Relaxed surfaces of Ni3O8 (R-3)

Miller indices refer to the conventional cell with roughly a = 6.6 Å, c = 8.0 Å. A slab's termination, or an adsorbate's site, needn't be the most stable one. Unless it was free, the lattice is the bulk crystal's, which may come from another functional.

A (10-11) slab with OH added as an adsorbate (1 H, 12 Ni and 33 O atoms, net moment 1.7 μB), relaxed in RPBE with the first 22 atoms held:
46
Lattice="-4.7063 4.7866 0 -4.8231 -4.7866 0 0 0 21.9967" pbc="T T F"
O -5.3 -1.709 5.815
O -7.78 -0.132 5.763
O -3.016 -0.132 5.763
O -5.241 3.078 5.815
Ni -4.947 -4.655 6.19
Ni -4.888 0.132 6.19
O -4.621 -2.619 6.578
O -6.905 0.502 6.6
O -2.141 0.502 6.6
O -4.563 2.167 6.578
O -9.206 -0.309 8.124
O -4.442 -0.309 8.124
O -6.839 -1.84 8.22
O -2.074 -1.84 8.22
Ni -4.897 -2.273 8.56
Ni -7.25 0.12 8.56
Ni -2.485 0.12 8.56
Ni -4.838 2.513 8.56
O -2.954 -2.707 8.9
O -2.896 2.08 8.9
O -5.351 -4.237 8.996
O -5.293 0.549 8.996
O -5.211 -1.858 10.529
O -7.581 -0.208 10.474
O -2.923 -0.239 10.491
O -5.134 2.907 10.505
Ni -4.853 0.113 10.964
Ni -0.092 0.074 10.996
O -6.733 0.529 11.232
O -2.052 0.477 11.343
O -4.486 2.026 11.332
O -4.524 -2.752 11.363
O -4.413 -0.307 12.821
O -4.534 4.506 12.97
O -6.803 -1.598 13.199
Ni -2.549 0.321 13.247
Ni -4.749 -2.259 13.314
O -2.825 -2.662 13.629
O -5.462 -4.121 13.68
O -2.012 -1.578 13.808
O -2.898 2.298 13.814
Ni -4.826 2.782 13.776
Ni -5.85 -0.058 14.135
O -5.122 1.388 14.847
O -5.136 -1.515 15.186
H -4.333 -1.216 15.65

A (10-11) slab (12 Ni and 32 O atoms, net moment 5.7 μB), relaxed in RPBE with the first 22 atoms held:
44
Lattice="-4.7063 4.7866 0 -4.8231 -4.7866 0 0 0 21.9967" pbc="T T F"
O -5.3 -1.709 5.815
O -7.78 -0.132 5.763
O -3.016 -0.132 5.763
O -5.241 3.078 5.815
Ni -4.947 -4.655 6.19
Ni -4.888 0.132 6.19
O -4.621 -2.619 6.578
O -6.905 0.502 6.6
O -2.141 0.502 6.6
O -4.563 2.167 6.578
O -9.206 -0.309 8.124
O -4.442 -0.309 8.124
O -6.839 -1.84 8.22
O -2.074 -1.84 8.22
Ni -4.897 -2.273 8.56
Ni -7.25 0.12 8.56
Ni -2.485 0.12 8.56
Ni -4.838 2.513 8.56
O -2.954 -2.707 8.9
O -2.896 2.08 8.9
O -5.351 -4.237 8.996
O -5.293 0.549 8.996
O -5.204 -1.857 10.495
O -7.577 -0.218 10.47
O -2.928 -0.215 10.501
O -5.142 2.925 10.547
Ni -4.855 0.116 10.986
Ni -0.089 0.068 10.967
O -6.737 0.522 11.239
O -4.496 -2.771 11.302
O -2.044 0.489 11.348
O -4.502 2.059 11.42
O -4.391 -0.396 12.863
O -4.466 4.501 12.904
Ni -4.662 -2.312 13.202
O -6.626 -1.653 13.288
Ni -2.498 0.324 13.286
O -5.336 -4.1 13.651
Ni -4.79 2.765 13.662
O -2.006 -1.49 13.856
O -2.813 2.272 13.882
O -2.964 -2.467 14.026
Ni -5.832 -0.096 14.035
O -5.194 1.35 14.668

A (10-11) slab with O2H added as an adsorbate (1 H, 12 Ni and 34 O atoms, net moment 2.5 μB), relaxed in RPBE with the first 22 atoms held:
47
Lattice="-4.7063 4.7866 0 -4.8231 -4.7866 0 0 0 21.9967" pbc="T T F"
O -2.976 -2.785 5.667
O -2.917 2.002 5.667
O -5.334 -4.221 5.775
O -6.709 -1.763 5.768
O -1.944 -1.763 5.768
O -5.275 0.566 5.775
Ni -4.85 -2.325 6.212
Ni -7.174 0.125 6.186
Ni -2.41 0.125 6.186
Ni -4.792 2.461 6.212
O -9.159 -0.321 6.561
O -4.394 -0.321 6.561
O -4.532 -2.75 8.129
O -6.787 0.432 8.116
O -2.022 0.432 8.116
O -4.473 2.036 8.129
Ni -4.9 -4.697 8.556
Ni -4.842 0.09 8.556
O -5.21 -1.856 8.983
O -7.661 -0.251 8.996
O -2.896 -0.251 8.996
O -5.152 2.93 8.983
O -5.358 -4.24 10.475
O -5.3 0.551 10.534
O -2.958 -2.712 10.598
O -2.901 2.071 10.6
Ni -4.903 -2.279 10.936
Ni -7.248 0.11 10.935
Ni -2.48 0.114 10.936
Ni -4.844 2.503 10.94
O -6.838 -1.851 11.286
O -2.073 -1.85 11.284
O -9.21 -0.315 11.333
O -4.442 -0.298 11.412
O -4.635 -2.655 12.879
O -6.943 0.485 12.859
O -2.112 0.468 12.864
O -4.539 2.176 12.898
Ni -4.933 -4.643 13.285
Ni -4.816 0.117 13.39
O -5.297 -1.773 13.666
O -7.797 -0.162 13.674
O -2.938 -0.238 13.677
O -5.221 3.085 13.677
O -5.255 0.393 15.169
H -4.839 2.198 15.46
O -4.483 1.345 15.818

A (10-11) slab with S added as an adsorbate (12 Ni, 32 O and 1 S atoms, net moment 6.1 μB), relaxed in RPBE with the first 22 atoms held:
45
Lattice="-4.7063 4.7866 0 -4.8231 -4.7866 0 0 0 21.9967" pbc="T T F"
O -5.3 -1.709 5.815
O -7.78 -0.132 5.763
O -3.016 -0.132 5.763
O -5.241 3.078 5.815
Ni -4.947 -4.655 6.19
Ni -4.888 0.132 6.19
O -4.621 -2.619 6.578
O -6.905 0.502 6.6
O -2.141 0.502 6.6
O -4.563 2.167 6.578
O -9.206 -0.309 8.124
O -4.442 -0.309 8.124
O -6.839 -1.84 8.22
O -2.074 -1.84 8.22
Ni -4.897 -2.273 8.56
Ni -7.25 0.12 8.56
Ni -2.485 0.12 8.56
Ni -4.838 2.513 8.56
O -2.954 -2.707 8.9
O -2.896 2.08 8.9
O -5.351 -4.237 8.996
O -5.293 0.549 8.996
O -5.135 -1.923 10.509
O -7.725 -0.298 10.464
O -2.831 -0.205 10.482
O -5.195 2.972 10.492
Ni -0.106 0.107 10.94
Ni -4.808 0.109 11.02
O -4.46 -2.824 11.268
O -1.967 0.49 11.286
O -6.824 0.235 11.426
O -4.52 2.102 11.392
O -4.421 4.425 12.821
O -4.574 -0.039 13.05
Ni -7.398 0.168 13.19
Ni -5.091 2.649 13.178
O -5.595 0.857 13.615
O -2.725 1.837 13.925
O -6.263 -2.568 14.067
Ni -3.021 0.078 14.123
Ni -4.863 -3.89 14.366
O -2.972 -1.815 14.453
O -7.939 0.247 14.866
S -6.191 3.006 15.025
O -1.473 -0.157 15.276

A (10-11) slab with S added as an adsorbate (12 Ni, 32 O and 1 S atoms, net moment 6.3 μB), relaxed in RPBE with the first 22 atoms held:
45
Lattice="-4.7063 4.7866 0 -4.8231 -4.7866 0 0 0 21.9967" pbc="T T F"
O -5.3 -1.709 5.815
O -7.78 -0.132 5.763
O -3.016 -0.132 5.763
O -5.241 3.078 5.815
Ni -4.947 -4.655 6.19
Ni -4.888 0.132 6.19
O -4.621 -2.619 6.578
O -6.905 0.502 6.6
O -2.141 0.502 6.6
O -4.563 2.167 6.578
O -9.206 -0.309 8.124
O -4.442 -0.309 8.124
O -6.839 -1.84 8.22
O -2.074 -1.84 8.22
Ni -4.897 -2.273 8.56
Ni -7.25 0.12 8.56
Ni -2.485 0.12 8.56
Ni -4.838 2.513 8.56
O -2.954 -2.707 8.9
O -2.896 2.08 8.9
O -5.351 -4.237 8.996
O -5.293 0.549 8.996
O -2.94 -0.178 10.409
O -5.193 -1.952 10.492
O -5.155 2.97 10.534
O -7.684 -0.258 10.614
Ni -0.117 0.11 10.942
Ni -4.825 0.035 11.066
O -4.511 -2.845 11.257
O -2.077 0.563 11.264
O -6.811 0.437 11.473
O -4.489 2.124 11.484
O -3.998 -0.582 12.773
O -4.967 4.471 12.829
Ni -2.179 -0.34 12.886
Ni -5.255 2.674 13.14
Ni -7.117 0.521 13.525
O -5.446 1.113 13.836
O -6.573 -1.305 13.894
Ni -4.697 -1.714 13.999
O -3.045 -2.527 14.249
O -1.994 -1.484 14.338
O -5.437 -2.711 15.383
O -3.11 1.874 15.408
S -6.832 -1.952 15.518

A (10-11) slab with H added as an adsorbate (1 H, 12 Ni and 32 O atoms, net moment 2.4 μB), relaxed in RPBE with the first 22 atoms held:
45
Lattice="-4.7063 4.7866 0 -4.8231 -4.7866 0 0 0 21.9967" pbc="T T F"
O -5.3 -1.709 5.815
O -7.78 -0.132 5.763
O -3.016 -0.132 5.763
O -5.241 3.078 5.815
Ni -4.947 -4.655 6.19
Ni -4.888 0.132 6.19
O -4.621 -2.619 6.578
O -6.905 0.502 6.6
O -2.141 0.502 6.6
O -4.563 2.167 6.578
O -9.206 -0.309 8.124
O -4.442 -0.309 8.124
O -6.839 -1.84 8.22
O -2.074 -1.84 8.22
Ni -4.897 -2.273 8.56
Ni -7.25 0.12 8.56
Ni -2.485 0.12 8.56
Ni -4.838 2.513 8.56
O -2.954 -2.707 8.9
O -2.896 2.08 8.9
O -5.351 -4.237 8.996
O -5.293 0.549 8.996
O -2.886 -0.119 10.422
O -5.022 -1.872 10.541
O -7.729 -0.201 10.455
O -5.203 2.974 10.53
Ni -0.168 0.085 10.935
Ni -4.89 0.108 11.089
O -2.022 0.587 11.171
O -6.891 0.419 11.391
O -4.787 -2.865 11.501
O -4.645 2.121 11.527
O -2.54 -1.589 12.502
Ni -7.846 1.508 12.753
O -4.462 4.477 12.785
O -4.596 -0.237 12.989
Ni -5.406 2.849 13.193
H -5.33 0.324 13.456
Ni -2.952 -0.387 13.8
O -6.307 1.342 13.799
Ni -5.466 -4.083 14.137
O -4.23 -2.857 14.163
O -1.39 -0.894 14.637
O -3.106 1.111 14.925
O -1.91 1.648 15.182

A (10-11) slab (12 Ni and 32 O atoms, net moment 1.3 μB), relaxed in RPBE with the first 22 atoms held:
44
Lattice="-4.7063 4.7866 0 -4.8231 -4.7866 0 0 0 21.9967" pbc="T T F"
O -5.3 -1.709 5.815
O -7.78 -0.132 5.763
O -3.016 -0.132 5.763
O -5.241 3.078 5.815
Ni -4.947 -4.655 6.19
Ni -4.888 0.132 6.19
O -4.621 -2.619 6.578
O -6.905 0.502 6.6
O -2.141 0.502 6.6
O -4.563 2.167 6.578
O -9.206 -0.309 8.124
O -4.442 -0.309 8.124
O -6.839 -1.84 8.22
O -2.074 -1.84 8.22
Ni -4.897 -2.273 8.56
Ni -7.25 0.12 8.56
Ni -2.485 0.12 8.56
Ni -4.838 2.513 8.56
O -2.954 -2.707 8.9
O -2.896 2.08 8.9
O -5.351 -4.237 8.996
O -5.293 0.549 8.996
O -2.88 -0.116 10.426
O -7.717 -0.2 10.455
O -5.191 2.97 10.532
O -5.015 -1.872 10.562
Ni -0.161 0.082 10.94
Ni -4.86 0.096 11.175
O -2.012 0.594 11.168
O -6.878 0.456 11.357
O -4.78 -2.872 11.512
O -4.614 2.133 11.529
O -2.557 -1.591 12.488
Ni -7.808 1.487 12.758
O -4.454 4.463 12.793
O -4.597 -0.208 12.984
Ni -5.409 2.839 13.197
O -6.239 1.33 13.734
Ni -3.013 -0.341 13.754
Ni -5.442 -4.082 14.14
O -4.188 -2.869 14.168
O -1.445 -0.864 14.605
O -3.098 1.207 14.855
O -1.886 1.694 15.124

A (10-11) slab with CO2H added as an adsorbate (1 C, 1 H, 12 Ni and 34 O atoms, net moment 2 μB), relaxed in RPBE with the first 22 atoms held:
48
Lattice="-4.7063 4.7866 0 -4.8231 -4.7866 0 0 0 21.9967" pbc="T T F"
O -5.3 -1.709 5.815
O -7.78 -0.132 5.763
O -3.016 -0.132 5.763
O -5.241 3.078 5.815
Ni -4.947 -4.655 6.19
Ni -4.888 0.132 6.19
O -4.621 -2.619 6.578
O -6.905 0.502 6.6
O -2.141 0.502 6.6
O -4.563 2.167 6.578
O -9.206 -0.309 8.124
O -4.442 -0.309 8.124
O -6.839 -1.84 8.22
O -2.074 -1.84 8.22
Ni -4.897 -2.273 8.56
Ni -7.25 0.12 8.56
Ni -2.485 0.12 8.56
Ni -4.838 2.513 8.56
O -2.954 -2.707 8.9
O -2.896 2.08 8.9
O -5.351 -4.237 8.996
O -5.293 0.549 8.996
O -5.231 -1.853 10.503
O -7.657 -0.21 10.486
O -2.882 -0.213 10.49
O -5.153 2.948 10.494
Ni -4.832 0.085 10.932
Ni -4.879 -4.714 11.032
O -6.786 0.5 11.315
O -2.04 0.501 11.347
O -4.632 -2.73 11.422
O -4.552 2.037 11.356
O -9.035 -0.455 12.836
O -4.417 -0.277 12.751
O -2.202 -1.56 13.09
Ni -5.014 -1.923 13.333
Ni -2.748 0.311 13.346
Ni -7.284 0.357 13.303
Ni -4.967 2.59 13.324
O -3.172 -2.47 13.658
O -6.609 -1.241 13.726
O -3.435 1.879 13.886
O -5.795 1.143 14.04
O -5.852 -3.617 14.142
C -1.066 0.92 15.443
O -1.825 0.096 15.949
O -4.977 -3.134 16.14
H -5.08 -3.389 17.075

A (10-11) slab with CO2H added as an adsorbate (1 C, 1 H, 12 Ni and 34 O atoms, net moment 6.3 μB), relaxed in RPBE with the first 22 atoms held:
48
Lattice="-4.7063 4.7866 0 -4.8231 -4.7866 0 0 0 21.9967" pbc="T T F"
O -5.3 -1.709 5.815
O -7.78 -0.132 5.763
O -3.016 -0.132 5.763
O -5.241 3.078 5.815
Ni -4.947 -4.655 6.19
Ni -4.888 0.132 6.19
O -4.621 -2.619 6.578
O -6.905 0.502 6.6
O -2.141 0.502 6.6
O -4.563 2.167 6.578
O -9.206 -0.309 8.124
O -4.442 -0.309 8.124
O -6.839 -1.84 8.22
O -2.074 -1.84 8.22
Ni -4.897 -2.273 8.56
Ni -7.25 0.12 8.56
Ni -2.485 0.12 8.56
Ni -4.838 2.513 8.56
O -2.954 -2.707 8.9
O -2.896 2.08 8.9
O -5.351 -4.237 8.996
O -5.293 0.549 8.996
O -5.196 -1.862 10.534
O -2.886 -0.263 10.474
O -7.671 -0.233 10.535
O -5.153 2.942 10.489
Ni -4.837 0.088 10.949
Ni -4.889 -4.695 10.961
O -2.002 0.417 11.342
O -4.466 2.047 11.325
O -4.523 -2.751 11.399
O -6.803 0.449 11.413
O -4.355 -0.296 12.901
O -6.839 -1.893 12.97
O -4.397 4.412 12.962
Ni -2.423 0.082 13.274
Ni -4.813 2.455 13.272
Ni -4.911 -2.301 13.393
Ni -7.132 0.045 13.396
O -2.916 2.014 13.629
O -1.94 -1.803 13.691
O -0.567 0.491 13.74
O -5.207 0.619 13.681
O -2.95 -2.806 13.811
O -7.148 -0.422 15.339
O -5.309 -1.831 15.358
C -6.258 -1.168 15.873
H -6.34 -1.238 16.979

A (10-11) slab (12 Ni and 32 O atoms, net moment 3.4 μB), relaxed in RPBE with the first 22 atoms held:
44
Lattice="-4.7063 4.7866 0 -4.8231 -4.7866 0 0 0 21.9967" pbc="T T F"
O -5.3 -1.709 5.815
O -7.78 -0.132 5.763
O -3.016 -0.132 5.763
O -5.241 3.078 5.815
Ni -4.947 -4.655 6.19
Ni -4.888 0.132 6.19
O -4.621 -2.619 6.578
O -6.905 0.502 6.6
O -2.141 0.502 6.6
O -4.563 2.167 6.578
O -9.206 -0.309 8.124
O -4.442 -0.309 8.124
O -6.839 -1.84 8.22
O -2.074 -1.84 8.22
Ni -4.897 -2.273 8.56
Ni -7.25 0.12 8.56
Ni -2.485 0.12 8.56
Ni -4.838 2.513 8.56
O -2.954 -2.707 8.9
O -2.896 2.08 8.9
O -5.351 -4.237 8.996
O -5.293 0.549 8.996
O -5.206 -1.834 10.516
O -7.66 -0.245 10.501
O -2.894 -0.244 10.499
O -5.149 2.951 10.516
Ni -4.886 -4.693 10.955
Ni -4.827 0.095 10.955
O -4.538 -2.741 11.379
O -6.774 0.448 11.364
O -2.008 0.448 11.364
O -4.481 2.046 11.379
O -9.149 -0.307 12.941
O -4.374 -0.302 12.945
Ni -4.838 -2.307 13.289
Ni -7.159 0.148 13.301
Ni -2.394 0.149 13.306
Ni -4.778 2.48 13.294
O -5.324 -4.205 13.726
O -6.697 -1.743 13.728
O -1.931 -1.741 13.728
O -5.26 0.586 13.726
O -2.961 -2.764 13.824
O -2.903 2.021 13.831

A (10-11) slab with CH3 added as an adsorbate (1 C, 3 H, 12 Ni and 32 O atoms, net moment 3.1 μB), relaxed in RPBE with the first 22 atoms held:
48
Lattice="-4.7063 4.7866 0 -4.8231 -4.7866 0 0 0 21.9967" pbc="T T F"
O -5.3 -1.709 5.815
O -7.78 -0.132 5.763
O -3.016 -0.132 5.763
O -5.241 3.078 5.815
Ni -4.947 -4.655 6.19
Ni -4.888 0.132 6.19
O -4.621 -2.619 6.578
O -6.905 0.502 6.6
O -2.141 0.502 6.6
O -4.563 2.167 6.578
O -9.206 -0.309 8.124
O -4.442 -0.309 8.124
O -6.839 -1.84 8.22
O -2.074 -1.84 8.22
Ni -4.897 -2.273 8.56
Ni -7.25 0.12 8.56
Ni -2.485 0.12 8.56
Ni -4.838 2.513 8.56
O -2.954 -2.707 8.9
O -2.896 2.08 8.9
O -5.351 -4.237 8.996
O -5.293 0.549 8.996
O -5.2 -1.913 10.478
O -7.666 -0.226 10.492
O -2.847 -0.215 10.482
O -5.172 2.98 10.508
Ni -4.886 -4.697 10.992
Ni -4.834 0.086 10.962
O -4.546 -2.787 11.315
O -6.809 0.498 11.326
O -1.992 0.47 11.329
O -4.591 2.082 11.405
O -9.094 -0.37 12.814
O -4.437 -0.229 12.808
Ni -7.358 0.431 13.3
Ni -5.065 2.691 13.311
Ni -5.108 -1.791 13.533
Ni -2.831 0.478 13.478
O -2.254 -1.352 13.684
O -3.307 -2.368 13.789
O -6.68 -1.123 13.881
O -5.855 1.21 13.988
O -3.515 2.004 13.953
O -5.893 -3.524 14.237
C -5.949 -3.511 15.672
H -6.684 -2.782 16.049
H -1.401 0.27 16.031
H -4.953 -3.261 16.072

A (10-11) slab (12 Ni and 32 O atoms, net moment 3 μB), relaxed in RPBE with the first 22 atoms held:
44
Lattice="-4.7063 4.7866 0 -4.8231 -4.7866 0 0 0 21.9967" pbc="T T F"
O -5.3 -1.709 5.815
O -7.78 -0.132 5.763
O -3.016 -0.132 5.763
O -5.241 3.078 5.815
Ni -4.947 -4.655 6.19
Ni -4.888 0.132 6.19
O -4.621 -2.619 6.578
O -6.905 0.502 6.6
O -2.141 0.502 6.6
O -4.563 2.167 6.578
O -9.206 -0.309 8.124
O -4.442 -0.309 8.124
O -6.839 -1.84 8.22
O -2.074 -1.84 8.22
Ni -4.897 -2.273 8.56
Ni -7.25 0.12 8.56
Ni -2.485 0.12 8.56
Ni -4.838 2.513 8.56
O -2.954 -2.707 8.9
O -2.896 2.08 8.9
O -5.351 -4.237 8.996
O -5.293 0.549 8.996
O -5.217 -1.849 10.49
O -7.664 -0.211 10.497
O -2.875 -0.235 10.474
O -5.158 2.952 10.508
Ni -4.885 -4.713 11.011
Ni -4.835 0.095 10.96
O -6.8 0.517 11.324
O -2.019 0.455 11.337
O -4.589 -2.729 11.383
O -4.548 2.053 11.386
O -9.09 -0.403 12.849
O -4.359 -0.333 12.76
Ni -5.117 -2.017 13.265
Ni -7.292 0.372 13.314
Ni -2.687 0.433 13.306
Ni -4.996 2.611 13.342
O -2.149 -1.518 13.589
O -3.183 -2.522 13.732
O -6.681 -1.283 13.7
O -5.844 -3.638 13.846
O -3.421 1.937 13.934
O -5.734 1.048 13.962
